Relaxed structures: P-4m2 Ga2AsP(100) [zincblende (110)] on R-3m KErS2(10-14)

3 cells of Ga2AsP(100) on 2 of KErS2(10-14), with [010] along [1-210]; the film is strained by +3.1% and +1.7% in the plane and −1.2% along its normal. The learned potential PET-MAD placed the film on the substrate, for up to three pairs of terminations. DFT then relaxed up to 6 Å on each side of the interface, with the rest of the substrate held and the rest of the film rigid, and the same atoms of each slab alone.

The interface (18 As, 14 Er, 36 Ga, 14 K, 18 P and 28 S atoms), relaxed in r2SCAN+rVV10:
128
Lattice="3.9795 0 0 0 17.1939 0 0 0 56" pbc="T T F"
K 0.006 6.032 6.998
S 1.993 8.497 6.994
K 0.006 14.629 6.998
S 1.993 17.093 6.994
Er 0 1.643 7.386
S 1.992 3.563 7.352
Er 0 10.24 7.386
S 1.992 12.16 7.352
S 0.001 1.759 10.036
S 0.001 10.355 10.036
Er 1.989 3.681 10.104
K 1.992 7.913 10.105
Er 1.989 12.278 10.104
K 1.992 16.509 10.105
S 0 5.531 10.281
S 0 14.128 10.281
S 1.99 3.672 12.886
S 1.99 12.269 12.886
K 0 1.228 13.072
Er 0 5.527 13.072
K 0 9.825 13.072
Er 0 14.124 13.072
S 1.99 7.382 13.258
S 1.99 15.979 13.258
S 0 5.514 15.799
S 0 14.111 15.799
K 1.99 3.071 15.985
Er 1.99 7.369 15.985
K 1.99 11.668 15.985
Er 1.99 15.966 15.985
S 0 0.627 16.171
S 0 9.224 16.171
S 1.99 7.356 18.711
S 1.99 15.953 18.711
Er 0 0.614 18.897
K 0 4.913 18.897
Er 0 9.211 18.897
K 0 13.51 18.897
S 1.99 2.469 19.083
S 1.99 11.066 19.083
S 0 9.198 21.578
S 0 0.619 21.662
Er 1.99 11.004 21.767
K 1.99 15.305 21.823
Er 1.99 2.495 21.873
K 1.99 6.866 21.882
S 0 12.921 22.04
S 0 4.35 22.067
S 1.99 10.799 24.376
K 0.008 16.996 24.643
S 1.99 2.554 24.671
Er 0 12.542 24.72
Er 0 4.404 24.784
S 1.99 6.373 24.94
K 0 8.772 25.443
S 1.99 14.284 25.435
Ga 1.99 6.51 27.389
P 0 11.659 27.41
P 0 5.284 27.544
Ga 1.99 12.997 27.49
P 3.976 0.022 27.586
Ga 1.986 1.178 27.954
As 1.99 8.55 29.065
Ga 0 10.092 29.212
As 1.988 14.423 29.444
Ga 3.978 15.831 29.488
As 1.988 2.912 29.573
Ga 3.978 4.297 29.618
Ga 1.989 7.197 31.225
P 3.978 11.411 31.27
Ga 1.988 12.811 31.307
P 3.978 0.015 31.407
Ga 1.989 1.326 31.417
P 3.978 5.823 31.385
As 1.988 2.881 33.269
Ga 3.979 4.339 33.267
As 1.988 8.612 33.269
Ga 3.979 10.07 33.267
As 1.988 14.343 33.269
Ga 3.979 15.801 33.267
P 0 0.017 35.2
Ga 1.991 1.389 35.202
P 0 5.748 35.2
Ga 1.991 7.12 35.202
P 0 11.48 35.2
Ga 1.991 12.851 35.202
As 1.988 2.881 37.135
Ga 3.979 4.339 37.133
As 1.988 8.612 37.135
Ga 3.979 10.07 37.133
As 1.988 14.343 37.135
Ga 3.979 15.801 37.133
P 0 0.017 39.066
Ga 1.991 1.389 39.069
P 0 5.748 39.066
Ga 1.991 7.12 39.069
P 0 11.48 39.066
Ga 1.991 12.851 39.069
As 1.988 2.881 41.002
Ga 3.979 4.339 41
As 1.988 8.612 41.002
Ga 3.979 10.07 41
As 1.988 14.343 41.002
Ga 3.979 15.801 41
P 0 0.017 42.933
Ga 1.991 1.389 42.936
P 0 5.748 42.933
Ga 1.991 7.12 42.936
P 0 11.48 42.933
Ga 1.991 12.851 42.936
Ga 0.002 4.326 44.844
Ga 0.002 10.057 44.844
Ga 0.002 15.788 44.844
As 1.99 2.852 44.892
As 1.99 8.583 44.892
As 1.99 14.314 44.892
P 3.978 0.028 46.777
P 3.978 5.76 46.777
P 3.978 11.491 46.777
Ga 1.991 1.392 46.902
Ga 1.991 7.123 46.902
Ga 1.991 12.855 46.902
Ga 3.972 3.936 48.257
Ga 3.972 9.667 48.257
Ga 3.972 15.398 48.257
As 1.981 2.75 48.973
As 1.981 8.481 48.973
As 1.981 14.213 48.973

The strained slab of P-4m2 Ga2AsP(100) [zincblende (110)] alone (18 As, 36 Ga and 18 P atoms), relaxed in r2SCAN+rVV10:
72
Lattice="3.9795 0 0 0 17.1939 0 0 0 35.84" pbc="T T F"
P 3.974 5.625 7.112
P 3.974 11.356 7.112
P 3.974 17.087 7.112
Ga 1.984 1.022 7.648
Ga 1.984 6.753 7.648
Ga 1.984 12.484 7.648
As 1.986 2.917 9.144
Ga 3.976 4.368 9.124
As 1.986 8.649 9.144
Ga 3.976 10.1 9.124
As 1.987 14.38 9.144
Ga 3.976 15.831 9.124
P 3.978 0.015 11.094
Ga 1.988 1.387 11.098
P 3.977 5.747 11.094
Ga 1.987 7.118 11.098
P 3.977 11.478 11.094
Ga 1.987 12.849 11.098
As 1.988 2.895 13.027
Ga 3.979 4.353 13.025
As 1.988 8.627 13.027
Ga 3.979 10.084 13.025
As 1.988 14.358 13.027
Ga 3.979 15.816 13.025
P 0 0.032 14.958
Ga 1.991 1.403 14.961
P 0 5.763 14.958
Ga 1.991 7.135 14.961
P 0 11.494 14.958
Ga 1.991 12.866 14.961
As 1.988 2.895 16.894
Ga 3.979 4.353 16.892
As 1.988 8.627 16.894
Ga 3.979 10.084 16.892
As 1.988 14.358 16.894
Ga 3.979 15.816 16.892
P 0 0.032 18.825
Ga 1.991 1.403 18.828
P 0 5.763 18.825
Ga 1.991 7.135 18.828
P 0 11.494 18.825
Ga 1.991 12.866 18.828
As 1.988 2.895 20.761
Ga 3.979 4.353 20.759
As 1.988 8.627 20.761
Ga 3.979 10.084 20.759
As 1.988 14.358 20.761
Ga 3.979 15.816 20.759
P 0 0.032 22.692
Ga 1.991 1.403 22.694
P 0 5.763 22.692
Ga 1.991 7.135 22.694
P 0 11.494 22.692
Ga 1.991 12.866 22.694
Ga 0.002 4.34 24.602
Ga 0.002 10.071 24.602
Ga 0.002 15.803 24.602
As 1.99 2.866 24.65
As 1.99 8.597 24.65
As 1.99 14.329 24.65
P 3.978 0.043 26.536
P 3.978 5.774 26.536
P 3.978 11.505 26.536
Ga 1.991 1.407 26.661
Ga 1.991 7.138 26.661
Ga 1.991 12.869 26.661
Ga 3.972 3.95 28.016
Ga 3.972 9.681 28.016
Ga 3.972 15.413 28.016
As 1.981 2.764 28.732
As 1.981 8.496 28.732
As 1.981 14.227 28.732

The interface (18 As, 14 Er, 36 Ga, 14 K, 18 P and 28 S atoms), relaxed in r2SCAN+rVV10:
128
Lattice="3.9795 0 0 0 17.1939 0 0 0 56" pbc="T T F"
K 0.006 6.032 6.908
S 1.993 8.497 6.905
K 0.006 14.629 6.908
S 1.993 17.093 6.905
Er 0 1.643 7.297
S 1.992 3.563 7.262
Er 0 10.24 7.297
S 1.992 12.16 7.262
S 0.001 1.759 9.946
S 0.001 10.355 9.946
Er 1.989 3.681 10.014
K 1.992 7.913 10.016
Er 1.989 12.278 10.014
K 1.992 16.509 10.016
S 0 5.531 10.192
S 0 14.128 10.192
S 1.99 3.672 12.796
S 1.99 12.269 12.796
K 0 1.228 12.982
Er 0 5.527 12.982
K 0 9.825 12.982
Er 0 14.124 12.982
S 1.99 7.382 13.169
S 1.99 15.979 13.169
S 0 5.514 15.709
S 0 14.111 15.709
K 1.99 3.071 15.895
Er 1.99 7.369 15.895
K 1.99 11.668 15.895
Er 1.99 15.966 15.895
S 0 0.627 16.081
S 0 9.224 16.081
S 1.99 7.356 18.622
S 1.99 15.953 18.622
Er 0 0.614 18.808
K 0 4.913 18.808
Er 0 9.211 18.808
K 0 13.51 18.808
S 1.99 2.469 18.994
S 1.99 11.066 18.994
S 0.004 9.215 21.519
S 0.002 0.591 21.559
K 1.993 6.787 21.677
Er 1.994 11.026 21.723
Er 1.992 2.481 21.751
S 0.003 4.316 21.818
K 1.994 15.357 21.815
S 0.005 12.927 22.079
S 1.998 10.843 24.385
S 1.992 2.597 24.485
Er 0.004 4.506 24.496
K 3.975 0.211 24.653
S 1.995 6.234 24.658
K 0.007 8.521 24.782
Er 0.009 12.579 24.757
S 2.001 14.3 25.474
As 0.015 4.88 27.522
As 0.014 10.88 27.467
As 0.019 16.583 27.608
Ga 2.009 15.197 27.696
Ga 2.004 9.68 28.136
Ga 2.005 3.684 28.194
Ga 0.017 6.438 29.463
P 2.007 13.594 29.531
Ga 0.017 0.638 29.625
P 2.007 7.823 29.562
Ga 0.017 12.261 29.563
P 2.007 1.981 29.739
As 0.018 4.995 31.492
As 0.018 10.702 31.496
Ga 2.007 14.932 31.521
Ga 2.008 3.51 31.566
Ga 2.007 9.232 31.557
As 0.018 16.377 31.577
Ga 0.018 0.714 33.471
P 2.007 2.085 33.468
Ga 0.018 6.445 33.471
P 2.007 7.817 33.468
Ga 0.018 12.176 33.471
P 2.007 13.548 33.468
Ga 2.006 3.495 35.402
As 0.016 4.953 35.404
Ga 2.006 9.226 35.402
As 0.016 10.684 35.404
Ga 2.006 14.958 35.402
As 0.016 16.416 35.404
Ga 0.018 0.714 37.338
P 2.007 2.085 37.335
Ga 0.018 6.445 37.338
P 2.007 7.817 37.335
Ga 0.018 12.176 37.338
P 2.007 13.548 37.335
Ga 2.006 3.495 39.269
As 0.016 4.953 39.271
Ga 2.006 9.226 39.269
As 0.016 10.684 39.271
Ga 2.006 14.958 39.269
As 0.016 16.416 39.271
Ga 0.018 0.714 41.204
P 2.007 2.085 41.202
Ga 0.018 6.445 41.204
P 2.007 7.817 41.202
Ga 0.018 12.176 41.204
P 2.007 13.548 41.202
Ga 2.006 3.495 43.136
As 0.016 4.953 43.137
Ga 2.006 9.226 43.136
As 0.016 10.684 43.137
Ga 2.006 14.958 43.136
As 0.016 16.416 43.137
Ga 0.018 0.727 45.063
P 2.006 2.104 45.066
Ga 0.018 6.458 45.063
P 2.006 7.836 45.066
Ga 0.018 12.189 45.063
P 2.006 13.567 45.066
Ga 2.006 3.486 47.038
As 0.015 4.937 47.014
Ga 2.006 9.218 47.038
As 0.015 10.669 47.014
Ga 2.006 14.949 47.038
As 0.015 16.4 47.014
Ga 0.01 1.089 48.525
Ga 0.01 6.821 48.525
Ga 0.01 12.552 48.525
P 1.999 2.226 49.054
P 1.999 7.957 49.054
P 1.999 13.688 49.054

The strained slab of P-4m2 Ga2AsP(100) [zincblende (110)] alone (18 As, 36 Ga and 18 P atoms), relaxed in r2SCAN+rVV10:
72
Lattice="3.9795 0 0 0 17.1939 0 0 0 35.84" pbc="T T F"
As 0.022 5.106 7.108
As 0.022 10.837 7.108
As 0.022 16.568 7.108
Ga 2.011 3.92 7.825
Ga 2.011 9.651 7.825
Ga 2.011 15.382 7.824
Ga 0.026 0.725 9.181
Ga 0.026 6.457 9.181
Ga 0.026 12.188 9.181
P 2.015 2.092 9.302
P 2.015 7.823 9.302
P 2.015 13.555 9.302
Ga 2.013 3.517 11.237
As 0.023 4.991 11.19
Ga 2.013 9.248 11.237
As 0.023 10.723 11.19
Ga 2.013 14.979 11.237
As 0.023 16.454 11.19
Ga 0.02 0.725 13.149
P 2.009 2.096 13.147
Ga 0.02 6.456 13.149
P 2.009 7.828 13.147
Ga 0.02 12.187 13.149
P 2.009 13.559 13.147
Ga 2.008 3.506 15.08
As 0.017 4.964 15.082
Ga 2.008 9.237 15.08
As 0.017 10.695 15.082
Ga 2.008 14.969 15.08
As 0.017 16.427 15.082
Ga 0.02 0.725 17.016
P 2.009 2.096 17.013
Ga 0.02 6.456 17.016
P 2.009 7.828 17.013
Ga 0.02 12.187 17.016
P 2.009 13.559 17.013
Ga 2.008 3.506 18.947
As 0.017 4.964 18.949
Ga 2.008 9.237 18.947
As 0.017 10.695 18.949
Ga 2.008 14.969 18.947
As 0.017 16.427 18.949
Ga 0.02 0.725 20.883
P 2.009 2.096 20.88
Ga 0.02 6.456 20.883
P 2.009 7.828 20.88
Ga 0.02 12.187 20.883
P 2.009 13.559 20.88
Ga 2.008 3.506 22.814
As 0.017 4.964 22.816
Ga 2.008 9.237 22.814
As 0.017 10.695 22.816
Ga 2.008 14.969 22.814
As 0.017 16.427 22.816
Ga 0.02 0.738 24.741
P 2.008 2.115 24.744
Ga 0.02 6.469 24.741
P 2.008 7.846 24.744
Ga 0.02 12.2 24.741
P 2.008 13.578 24.744
Ga 2.007 3.497 26.716
As 0.016 4.948 26.693
Ga 2.007 9.229 26.716
As 0.016 10.68 26.693
Ga 2.007 14.96 26.716
As 0.016 16.411 26.693
Ga 0.012 1.1 28.203
Ga 0.012 6.832 28.203
Ga 0.012 12.563 28.203
P 2.001 2.237 28.732
P 2.001 7.968 28.732
P 2.001 13.7 28.732
